Relaxed surfaces of AgAu4 (I4/m)

Miller indices refer to the conventional cell with roughly a = 6.5 Å, c = 4.2 Å. A slab's termination, or an adsorbate's site, needn't be the most stable one. Unless it was free, the lattice is the bulk crystal's, which may come from another functional.

A (121) slab (4 Ag and 16 Au atoms), relaxed in r2SCAN:
20
Lattice="5.0448 0 0 -2.5178 7.2841 0 0 0 21.5409" pbc="T T F"
Au 3.369 0.014 7.197
Au 0.839 1.431 7.206
Au 3.364 2.904 7.227
Ag 0.849 4.368 7.173
Au -1.68 5.823 7.203
Au 2.513 1.449 9.612
Au 0.015 2.922 9.594
Au 2.523 4.367 9.589
Au 0.015 5.82 9.581
Ag 2.525 7.28 9.587
Au 4.216 1.466 11.929
Au -0.848 7.277 11.947
Ag 1.686 2.92 11.954
Au -0.849 4.38 11.959
Au 1.688 5.833 11.952
Au 3.365 0.012 14.314
Au 0.845 1.485 14.335
Au 3.36 2.902 14.344
Au 0.847 4.377 14.338
Ag -1.682 5.832 14.368

A (121) slab with H added as an adsorbate (8 Ag, 32 Au and 1 H atoms), relaxed in r2SCAN with the first 20 atoms held:
41
Lattice="2.5269 7.2841 0 -10.0895 0 0 0 0 21.5409" pbc="T T F"
Au -6.72 0.014 5.947
Au -1.676 0.014 5.947
Ag -4.196 4.368 5.923
Ag 0.849 4.368 5.923
Au -9.25 1.431 5.956
Au -4.205 1.431 5.956
Au -6.725 2.904 5.977
Au -1.68 2.904 5.977
Au -6.725 5.823 5.953
Au -1.68 5.823 5.953
Au -5.03 2.922 8.344
Au 0.015 2.922 8.344
Au -7.566 4.367 8.339
Au -2.521 4.367 8.339
Au -5.029 5.82 8.331
Au 0.015 5.82 8.331
Ag -2.52 7.28 8.337
Ag 2.525 7.28 8.337
Au -7.576 1.449 8.362
Au -2.531 1.449 8.362
Au -5.868 1.468 10.671
Au -0.832 1.459 10.702
Ag -8.402 2.948 10.719
Ag -3.353 2.93 10.701
Au -5.89 4.383 10.709
Au -0.822 4.393 10.721
Au -3.335 5.834 10.706
Au 1.696 5.841 10.704
Au -5.889 7.277 10.695
Au -0.829 7.283 10.708
Au -6.713 0.022 13.072
Au -9.208 1.513 13.074
Au -4.21 1.513 13.076
Au -6.702 2.911 13.096
Au -1.69 2.926 13.072
Au -4.187 4.396 13.086
Ag -6.693 5.849 13.106
Ag -1.688 5.852 13.135
Au -1.652 0.105 13.154
Au 0.876 4.324 13.196
H 0.618 5.886 14.038

A (121) slab with H added as an adsorbate (8 Ag, 32 Au and 1 H atoms), relaxed in r2SCAN with the first 20 atoms held:
41
Lattice="2.5269 7.2841 0 -10.0895 0 0 0 0 21.5409" pbc="T T F"
Au -6.72 0.014 5.947
Au -1.676 0.014 5.947
Ag -4.196 4.368 5.923
Ag 0.849 4.368 5.923
Au -9.25 1.431 5.956
Au -4.205 1.431 5.956
Au -6.725 2.904 5.977
Au -1.68 2.904 5.977
Au -6.725 5.823 5.953
Au -1.68 5.823 5.953
Au -5.03 2.922 8.344
Au 0.015 2.922 8.344
Au -7.566 4.367 8.339
Au -2.521 4.367 8.339
Au -5.029 5.82 8.331
Au 0.015 5.82 8.331
Ag -2.52 7.28 8.337
Ag 2.525 7.28 8.337
Au -7.576 1.449 8.362
Au -2.531 1.449 8.362
Au -5.875 1.483 10.68
Au -0.834 1.492 10.697
Ag -8.408 2.917 10.704
Ag -3.348 2.922 10.71
Au -5.877 4.381 10.738
Au -0.843 4.378 10.71
Au -3.35 5.835 10.703
Au 1.693 5.825 10.696
Au -5.899 7.272 10.692
Au -0.844 7.265 10.697
Au -6.769 0.022 13.063
Au -1.678 0 13.065
Au -4.219 1.447 13.056
Au -9.253 1.49 13.106
Au -6.752 2.904 13.104
Au -4.278 4.375 13.127
Au 0.854 4.383 13.085
Ag -6.743 5.84 13.137
Ag -1.676 5.847 13.142
Au -1.642 2.854 13.189
H -2.677 4.132 13.923

A (121) slab with H added as an adsorbate (8 Ag, 32 Au and 1 H atoms), relaxed in r2SCAN with the first 20 atoms held:
41
Lattice="2.5269 7.2841 0 -10.0895 0 0 0 0 21.5409" pbc="T T F"
Au -6.72 0.014 5.947
Au -1.676 0.014 5.947
Ag -4.196 4.368 5.923
Ag 0.849 4.368 5.923
Au -9.25 1.431 5.956
Au -4.205 1.431 5.956
Au -6.725 2.904 5.977
Au -1.68 2.904 5.977
Au -6.725 5.823 5.953
Au -1.68 5.823 5.953
Au -5.03 2.922 8.344
Au 0.015 2.922 8.344
Au -7.566 4.367 8.339
Au -2.521 4.367 8.339
Au -5.029 5.82 8.331
Au 0.015 5.82 8.331
Ag -2.52 7.28 8.337
Ag 2.525 7.28 8.337
Au -7.576 1.449 8.362
Au -2.531 1.449 8.362
Au -5.878 1.467 10.687
Au -0.807 1.471 10.698
Ag -8.401 2.907 10.721
Ag -3.351 2.917 10.698
Au -5.885 4.396 10.71
Au -0.851 4.378 10.703
Au -3.358 5.839 10.717
Au 1.696 5.839 10.712
Au -5.894 7.281 10.677
Au -0.839 7.275 10.692
Au -4.2 1.478 13.082
Au -6.718 2.949 13.08
Au -1.68 2.896 13.105
Au -4.17 4.347 13.086
Au 0.835 4.375 13.069
Ag -6.73 5.828 13.142
Ag -1.682 5.822 13.128
Au -4.169 7.276 13.125
Au 0.81 7.279 13.09
Au -9.298 1.52 13.207
H -8.247 0.299 13.989

A (121) slab with H added as an adsorbate (8 Ag, 32 Au and 1 H atoms), relaxed in r2SCAN with the first 20 atoms held:
41
Lattice="2.5269 7.2841 0 -10.0895 0 0 0 0 21.5409" pbc="T T F"
Au -6.72 0.014 5.947
Au -1.676 0.014 5.947
Ag -4.196 4.368 5.923
Ag 0.849 4.368 5.923
Au -9.25 1.431 5.956
Au -4.205 1.431 5.956
Au -6.725 2.904 5.977
Au -1.68 2.904 5.977
Au -6.725 5.823 5.953
Au -1.68 5.823 5.953
Au -5.03 2.922 8.344
Au 0.015 2.922 8.344
Au -7.566 4.367 8.339
Au -2.521 4.367 8.339
Au -5.029 5.82 8.331
Au 0.015 5.82 8.331
Ag -2.52 7.28 8.337
Ag 2.525 7.28 8.337
Au -7.576 1.449 8.362
Au -2.531 1.449 8.362
Au -8.392 0.001 10.729
Au -5.887 1.445 10.716
Au -0.813 1.47 10.673
Ag -8.395 2.932 10.706
Ag -3.35 2.923 10.698
Au -5.88 4.388 10.711
Au -0.843 4.384 10.71
Au -3.345 5.843 10.701
Au 1.706 5.845 10.706
Au -0.84 7.276 10.698
Au -6.707 0.008 13.123
Au -1.661 0.03 13.077
Au -9.256 1.536 13.077
Au -4.155 1.504 13.074
Au -6.73 2.94 13.08
Au -1.664 2.929 13.099
Au -4.187 4.347 13.064
Au 0.853 4.409 13.096
Ag -6.728 5.847 13.136
Ag -1.647 5.842 13.124
H -4.17 6.958 14.676

A (121) slab with Au10 beyond the crystal's formula (4 Ag and 26 Au atoms), relaxed in r2SCAN:
30
Lattice="5.0463 0 0 2.5199 7.2818 0 0 0 26.2983" pbc="T T F"
Au 3.37 0.004 7.184
Au 0.839 1.46 7.188
Au 3.371 2.915 7.196
Au 5.895 4.376 7.217
Au 3.365 5.833 7.182
Ag 0.005 0.004 9.581
Au 2.525 1.456 9.597
Au 5.049 2.91 9.61
Au 2.525 4.373 9.61
Au 5.044 5.839 9.598
Au 1.682 0.006 11.959
Au 4.208 1.458 11.958
Ag 1.68 2.911 11.965
Au 4.202 4.371 11.969
Au 6.731 5.826 11.963
Au 0.838 1.446 14.339
Au 3.355 2.907 14.336
Au 5.884 4.363 14.33
Ag 3.359 5.823 14.333
Au 5.878 7.276 14.34
Ag 2.515 1.448 16.717
Au 5.042 2.895 16.701
Au 2.515 4.36 16.689
Au 5.037 5.824 16.689
Au 7.561 7.278 16.702
Au 4.196 1.447 19.115
Au 1.675 2.9 19.116
Au 4.191 4.358 19.082
Au 6.715 5.819 19.102
Au 4.201 7.274 19.11

A (121) slab with Au10 beyond the crystal's formula (8 Ag and 42 Au atoms), relaxed in r2SCAN:
50
Lattice="7.7055 0 0 -3.3006 9.5376 0 0 0 23.9198" pbc="T T F"
Ag 4.404 0.632 7.175
Au -0.543 1.585 7.197
Au 2.206 2.558 7.203
Au 4.965 3.517 7.191
Au -0.01 4.448 7.193
Au 2.757 5.4 7.211
Au -2.196 6.367 7.185
Au 0.539 7.298 7.206
Au 3.297 8.256 7.194
Au -1.667 9.225 7.195
Au 2.756 0.95 9.586
Au 5.503 1.904 9.578
Au 0.546 2.859 9.608
Au 3.307 3.81 9.609
Ag -1.643 4.771 9.587
Au 1.103 5.718 9.616
Au 3.86 6.679 9.606
Au -1.1 7.633 9.598
Au 1.647 8.594 9.59
Ag 4.4 9.536 9.585
Au 1.1 1.262 11.949
Au 6.052 0.317 11.96
Au 3.849 2.227 11.962
Au 6.598 3.181 11.957
Ag 1.65 4.133 11.96
Au 4.408 5.085 11.963
Au -0.548 6.039 11.958
Au 2.201 7.005 11.971
Au 4.954 7.949 11.96
Ag 0 8.902 11.96
Au 4.401 0.633 14.321
Au 7.146 1.587 14.314
Au 2.198 2.548 14.304
Ag 4.944 3.495 14.333
Au -0.006 4.456 14.311
Au 2.754 5.408 14.312
Au -2.202 6.362 14.342
Au 0.545 7.317 14.333
Ag 3.305 8.268 14.335
Au -1.647 9.211 14.329
Au 0.004 0.01 16.726
Au 2.762 0.969 16.714
Au 5.496 1.899 16.735
Au 0.544 2.866 16.708
Au 3.311 3.818 16.726
Au 6.041 4.75 16.729
Au 1.095 5.708 16.716
Au 3.843 6.682 16.723
Ag -1.103 7.635 16.745
Au 1.667 8.579 16.725

A (121) slab (6 Ag and 24 Au atoms), relaxed in r2SCAN:
30
Lattice="5.0463 0 0 2.5199 7.2818 0 0 0 26.2983" pbc="T T F"
Au 3.373 0.023 7.198
Au 0.841 1.444 7.205
Au 3.366 2.917 7.22
Ag 5.893 4.378 7.178
Au 3.362 5.836 7.203
Ag 5.047 0.004 9.597
Au 2.52 1.46 9.614
Au 5.059 2.922 9.6
Au 2.523 4.375 9.592
Au 5.055 5.831 9.584
Au 1.682 0.003 11.962
Au 4.209 1.461 11.959
Ag 1.682 2.915 11.968
Au 4.205 4.372 11.962
Au 6.732 5.822 11.96
Au 0.838 1.449 14.336
Au 3.354 2.912 14.338
Au 5.881 4.362 14.336
Ag 3.358 5.818 14.33
Au 5.878 7.273 14.339
Ag 2.519 1.448 16.702
Au 5.031 2.903 16.714
Au 2.517 4.359 16.706
Au 5.027 5.811 16.699
Au 2.52 7.274 16.684
Au 1.679 0.008 19.093
Au 4.193 1.429 19.1
Au 1.678 2.898 19.095
Ag 4.194 4.356 19.12
Au 6.72 5.817 19.079

A (121) slab with Ag3Au2 beyond the crystal's formula (8 Ag and 22 Au atoms), relaxed in r2SCAN:
30
Lattice="5.0463 0 0 2.5199 7.2818 0 0 0 26.2983" pbc="T T F"
Au 3.377 0.014 7.214
Ag 0.844 1.436 7.168
Au 3.371 2.907 7.23
Ag 5.895 4.392 7.193
Au 3.361 5.815 7.209
Ag 0.006 0.004 9.587
Au 2.515 1.454 9.592
Au 5.068 2.905 9.586
Au 2.516 4.365 9.603
Au 5.045 5.826 9.594
Au 1.682 0.004 11.963
Au 4.208 1.458 11.954
Ag 1.683 2.91 11.969
Au 4.204 4.366 11.965
Au 6.728 5.824 11.963
Au 0.838 1.448 14.336
Au 3.358 2.91 14.335
Au 5.883 4.367 14.333
Ag 3.357 5.824 14.329
Au 5.878 7.275 14.344
Ag 2.514 1.448 16.711
Au 5.042 2.908 16.704
Au 2.524 4.369 16.696
Au 5.018 5.829 16.713
Au 2.524 7.28 16.706
Ag 1.676 0.016 19.13
Au 4.189 1.437 19.085
Au 1.679 2.918 19.089
Ag 4.192 4.342 19.106
Au 6.716 5.826 19.068

A (121) slab with Ag8Au2 beyond the crystal's formula (12 Ag and 18 Au atoms), relaxed in r2SCAN:
30
Lattice="5.0463 0 0 2.5199 7.2818 0 0 0 26.2983" pbc="T T F"
Au 3.38 -0.001 7.231
Ag 0.843 1.451 7.2
Ag 3.373 2.891 7.219
Ag 5.895 4.39 7.233
Ag 3.367 5.835 7.196
Ag 0.003 0.002 9.596
Au 2.513 1.462 9.59
Au 5.058 2.909 9.573
Au 2.533 4.369 9.573
Au 5.032 5.826 9.59
Au 1.681 0.002 11.966
Au 4.205 1.462 11.955
Ag 1.681 2.914 11.965
Au 4.2 4.366 11.967
Au 6.727 5.823 11.959
Au 0.839 1.45 14.332
Au 3.359 2.911 14.339
Au 5.886 4.368 14.331
Ag 3.359 5.82 14.334
Au 5.881 7.271 14.343
Ag 2.517 1.45 16.702
Au 5.054 2.908 16.708
Au 2.507 4.365 16.725
Au 5.028 5.825 16.725
Au 2.527 7.272 16.708
Ag 1.677 0.001 19.098
Au 4.186 1.453 19.067
Ag 1.672 2.899 19.102
Ag 4.191 4.343 19.065
Ag 6.713 5.843 19.079

A (121) slab with Ag10 beyond the crystal's formula (14 Ag and 16 Au atoms), relaxed in r2SCAN:
30
Lattice="5.0463 0 0 2.5199 7.2818 0 0 0 26.2983" pbc="T T F"
Ag 3.365 0.004 7.214
Ag 0.834 1.46 7.219
Ag 3.368 2.913 7.227
Ag 5.891 4.378 7.243
Ag 3.359 5.833 7.215
Ag 5.047 0.005 9.585
Au 2.519 1.454 9.573
Au 5.044 2.91 9.584
Au 2.522 4.375 9.586
Au 5.04 5.841 9.574
Au 1.679 0.002 11.962
Au 4.204 1.46 11.957
Ag 1.678 2.91 11.961
Au 4.197 4.371 11.968
Au 6.726 5.825 11.964
Au 0.841 1.45 14.336
Au 3.361 2.909 14.334
Au 5.889 4.363 14.33
Ag 3.362 5.824 14.337
Au 5.882 7.274 14.341
Ag 2.519 1.447 16.713
Au 5.046 2.893 16.724
Au 2.518 4.358 16.712
Au 5.042 5.823 16.714
Au 2.52 7.28 16.726
Ag 4.201 1.448 19.084
Ag 1.681 2.901 19.083
Ag 4.195 4.356 19.055
Ag 6.719 5.82 19.071
Ag 4.206 7.273 19.079

A (121) slab with C added as an adsorbate (8 Ag, 32 Au and 1 C atoms), relaxed in r2SCAN with the first 20 atoms held:
41
Lattice="2.5269 7.2841 0 -10.0895 0 0 0 0 21.5409" pbc="T T F"
Au -6.72 0.014 5.947
Au -1.676 0.014 5.947
Ag -4.196 4.368 5.923
Ag 0.849 4.368 5.923
Au -9.25 1.431 5.956
Au -4.205 1.431 5.956
Au -6.725 2.904 5.977
Au -1.68 2.904 5.977
Au -6.725 5.823 5.953
Au -1.68 5.823 5.953
Au -5.03 2.922 8.344
Au 0.015 2.922 8.344
Au -7.566 4.367 8.339
Au -2.521 4.367 8.339
Au -5.029 5.82 8.331
Au 0.015 5.82 8.331
Ag -2.52 7.28 8.337
Ag 2.525 7.28 8.337
Au -7.576 1.449 8.362
Au -2.531 1.449 8.362
Au -8.401 0.008 10.705
Au -5.882 1.454 10.689
Au -0.812 1.464 10.701
Ag -3.364 2.909 10.681
Au -5.888 4.381 10.736
Au -0.836 4.353 10.699
Au -3.346 5.84 10.719
Au 1.712 5.831 10.692
Au -0.846 7.256 10.678
Ag -8.393 2.895 10.751
Au -4.171 1.438 13.053
Au -1.753 2.889 13.101
Au -4.134 4.359 13.089
Au 0.842 4.408 13.074
Ag -1.632 5.756 13.142
Ag -6.739 5.897 13.112
Au 0.788 7.256 13.08
Au -9.457 1.507 13.242
Au -6.599 3.038 13.157
Au -4.104 7.131 13.202
C -7.583 1.459 13.9

A (121) slab with C added as an adsorbate (8 Ag, 32 Au and 1 C atoms), relaxed in r2SCAN with the first 20 atoms held:
41
Lattice="2.5269 7.2841 0 -10.0895 0 0 0 0 21.5409" pbc="T T F"
Au -6.72 0.014 5.947
Au -1.676 0.014 5.947
Ag -4.196 4.368 5.923
Ag 0.849 4.368 5.923
Au -9.25 1.431 5.956
Au -4.205 1.431 5.956
Au -6.725 2.904 5.977
Au -1.68 2.904 5.977
Au -6.725 5.823 5.953
Au -1.68 5.823 5.953
Au -5.03 2.922 8.344
Au 0.015 2.922 8.344
Au -7.566 4.367 8.339
Au -2.521 4.367 8.339
Au -5.029 5.82 8.331
Au 0.015 5.82 8.331
Ag -2.52 7.28 8.337
Ag 2.525 7.28 8.337
Au -7.576 1.449 8.362
Au -2.531 1.449 8.362
Au -5.858 1.459 10.654
Au -0.826 1.455 10.707
Ag -8.403 2.878 10.721
Ag -3.335 2.913 10.723
Au -0.842 4.345 10.725
Au -5.889 4.383 10.692
Au -3.342 5.828 10.674
Au 1.693 5.81 10.705
Au -5.908 7.28 10.708
Au -0.818 7.269 10.711
Au -6.634 0.007 13.063
Au -4.227 1.478 13.066
Au -6.636 2.938 13.076
Au 0.819 4.249 13.074
Au -4.238 4.462 13.089
Ag -6.717 5.815 13.126
Ag -1.723 5.807 13.122
Au 0.78 7.005 13.174
Au -8.949 1.446 13.339
Au -1.895 3.03 13.313
C -0.808 1.398 13.64

A (121) slab with C added as an adsorbate (8 Ag, 32 Au and 1 C atoms), relaxed in r2SCAN with the first 20 atoms held:
41
Lattice="2.5269 7.2841 0 -10.0895 0 0 0 0 21.5409" pbc="T T F"
Au -6.72 0.014 5.947
Au -1.676 0.014 5.947
Ag -4.196 4.368 5.923
Ag 0.849 4.368 5.923
Au -9.25 1.431 5.956
Au -4.205 1.431 5.956
Au -6.725 2.904 5.977
Au -1.68 2.904 5.977
Au -6.725 5.823 5.953
Au -1.68 5.823 5.953
Au -5.03 2.922 8.344
Au 0.015 2.922 8.344
Au -7.566 4.367 8.339
Au -2.521 4.367 8.339
Au -5.029 5.82 8.331
Au 0.015 5.82 8.331
Ag -2.52 7.28 8.337
Ag 2.525 7.28 8.337
Au -7.576 1.449 8.362
Au -2.531 1.449 8.362
Au -5.878 1.469 10.695
Au -0.802 1.467 10.68
Ag -3.343 2.91 10.692
Au -5.883 4.346 10.707
Au -0.816 4.378 10.72
Au -3.344 5.822 10.682
Au 1.708 5.807 10.712
Au -5.89 7.26 10.714
Au -0.844 7.268 10.674
Ag -8.386 2.91 10.767
Au -4.078 1.475 13.098
Au -1.684 2.947 13.081
Au -4.108 4.388 13.094
Ag -6.695 5.726 13.118
Ag -1.712 5.906 13.146
Au -4.175 7.236 13.061
Au 0.806 7.278 13.053
Au -9.368 1.288 13.177
Au 0.747 4.539 13.239
Au -6.437 2.836 13.263
C -8.349 2.899 13.752

A (121) slab with CO added as an adsorbate (8 Ag, 32 Au, 1 C and 1 O atoms), relaxed in r2SCAN with the first 20 atoms held:
42
Lattice="2.5269 7.2841 0 -10.0895 0 0 0 0 21.5409" pbc="T T F"
Au -6.72 0.014 5.947
Au -1.676 0.014 5.947
Ag -4.196 4.368 5.923
Ag 0.849 4.368 5.923
Au -9.25 1.431 5.956
Au -4.205 1.431 5.956
Au -6.725 2.904 5.977
Au -1.68 2.904 5.977
Au -6.725 5.823 5.953
Au -1.68 5.823 5.953
Au -5.03 2.922 8.344
Au 0.015 2.922 8.344
Au -7.566 4.367 8.339
Au -2.521 4.367 8.339
Au -5.029 5.82 8.331
Au 0.015 5.82 8.331
Ag -2.52 7.28 8.337
Ag 2.525 7.28 8.337
Au -7.576 1.449 8.362
Au -2.531 1.449 8.362
Au -0.833 1.45 10.707
Au -5.864 1.462 10.668
Ag -8.401 2.942 10.724
Ag -3.345 2.93 10.698
Au -5.886 4.371 10.703
Au -0.8 4.397 10.729
Au -3.338 5.832 10.691
Au 1.705 5.833 10.722
Au -5.885 7.274 10.688
Au -0.811 7.275 10.725
Au -6.703 0.022 13.075
Au -9.195 1.47 13.077
Au -4.206 1.515 13.077
Au -6.691 2.899 13.102
Au -1.686 2.965 13.081
Au -4.189 4.382 13.093
Ag -6.652 5.832 13.087
Ag -1.725 5.854 13.103
Au -1.658 0.158 13.189
Au 0.877 4.263 13.25
C 0.803 5.891 14.63
O 0.759 5.896 15.787

A (121) slab with CO added as an adsorbate (8 Ag, 32 Au, 1 C and 1 O atoms), relaxed in r2SCAN with the first 20 atoms held:
42
Lattice="2.5269 7.2841 0 -10.0895 0 0 0 0 21.5409" pbc="T T F"
Au -6.72 0.014 5.947
Au -1.676 0.014 5.947
Ag -4.196 4.368 5.923
Ag 0.849 4.368 5.923
Au -9.25 1.431 5.956
Au -4.205 1.431 5.956
Au -6.725 2.904 5.977
Au -1.68 2.904 5.977
Au -6.725 5.823 5.953
Au -1.68 5.823 5.953
Au -5.03 2.922 8.344
Au 0.015 2.922 8.344
Au -7.566 4.367 8.339
Au -2.521 4.367 8.339
Au -5.029 5.82 8.331
Au 0.015 5.82 8.331
Ag -2.52 7.28 8.337
Ag 2.525 7.28 8.337
Au -7.576 1.449 8.362
Au -2.531 1.449 8.362
Au -5.876 1.453 10.73
Au -0.813 1.463 10.668
Ag -8.391 2.933 10.7
Ag -3.338 2.919 10.677
Au -5.869 4.392 10.691
Au -0.838 4.373 10.695
Au 1.706 5.839 10.692
Au -3.348 5.85 10.747
Au -0.833 7.272 10.688
Au -8.372 0.007 10.758
Au -1.653 0.022 13.075
Au -9.271 1.546 13.072
Au -4.124 1.484 13.062
Au -1.661 2.927 13.102
Au -6.731 2.971 13.077
Au -4.185 4.309 13.051
Au 0.857 4.402 13.102
Ag -6.744 5.837 13.097
Ag -1.619 5.817 13.092
Au -6.711 0.042 13.15
C -4.156 7.155 15.145
O -4.17 7.114 16.277

A (121) slab with CO added as an adsorbate (8 Ag, 32 Au, 1 C and 1 O atoms), relaxed in r2SCAN with the first 20 atoms held:
42
Lattice="2.5269 7.2841 0 -10.0895 0 0 0 0 21.5409" pbc="T T F"
Au -6.72 0.014 5.947
Au -1.676 0.014 5.947
Ag -4.196 4.368 5.923
Ag 0.849 4.368 5.923
Au -9.25 1.431 5.956
Au -4.205 1.431 5.956
Au -6.725 2.904 5.977
Au -1.68 2.904 5.977
Au -6.725 5.823 5.953
Au -1.68 5.823 5.953
Au -5.03 2.922 8.344
Au 0.015 2.922 8.344
Au -7.566 4.367 8.339
Au -2.521 4.367 8.339
Au -5.029 5.82 8.331
Au 0.015 5.82 8.331
Ag -2.52 7.28 8.337
Ag 2.525 7.28 8.337
Au -7.576 1.449 8.362
Au -2.531 1.449 8.362
Au -5.861 1.469 10.677
Au -0.813 1.472 10.665
Ag -8.394 2.91 10.7
Ag -3.346 2.924 10.696
Au -5.893 4.378 10.702
Au -0.85 4.391 10.744
Au -3.339 5.833 10.735
Au 1.689 5.827 10.7
Au -5.89 7.27 10.688
Au -0.845 7.266 10.727
Au -6.749 0.037 13.057
Au -1.638 0.016 13.052
Au -9.234 1.49 13.096
Au -4.199 1.51 13.073
Au -6.721 2.909 13.104
Au -1.677 2.875 13.078
Au -4.216 4.37 13.069
Au 0.888 4.362 13.069
Ag -6.71 5.834 13.122
Ag -1.669 5.832 13.203
C -1.634 5.796 15.4
O -1.64 5.739 16.526
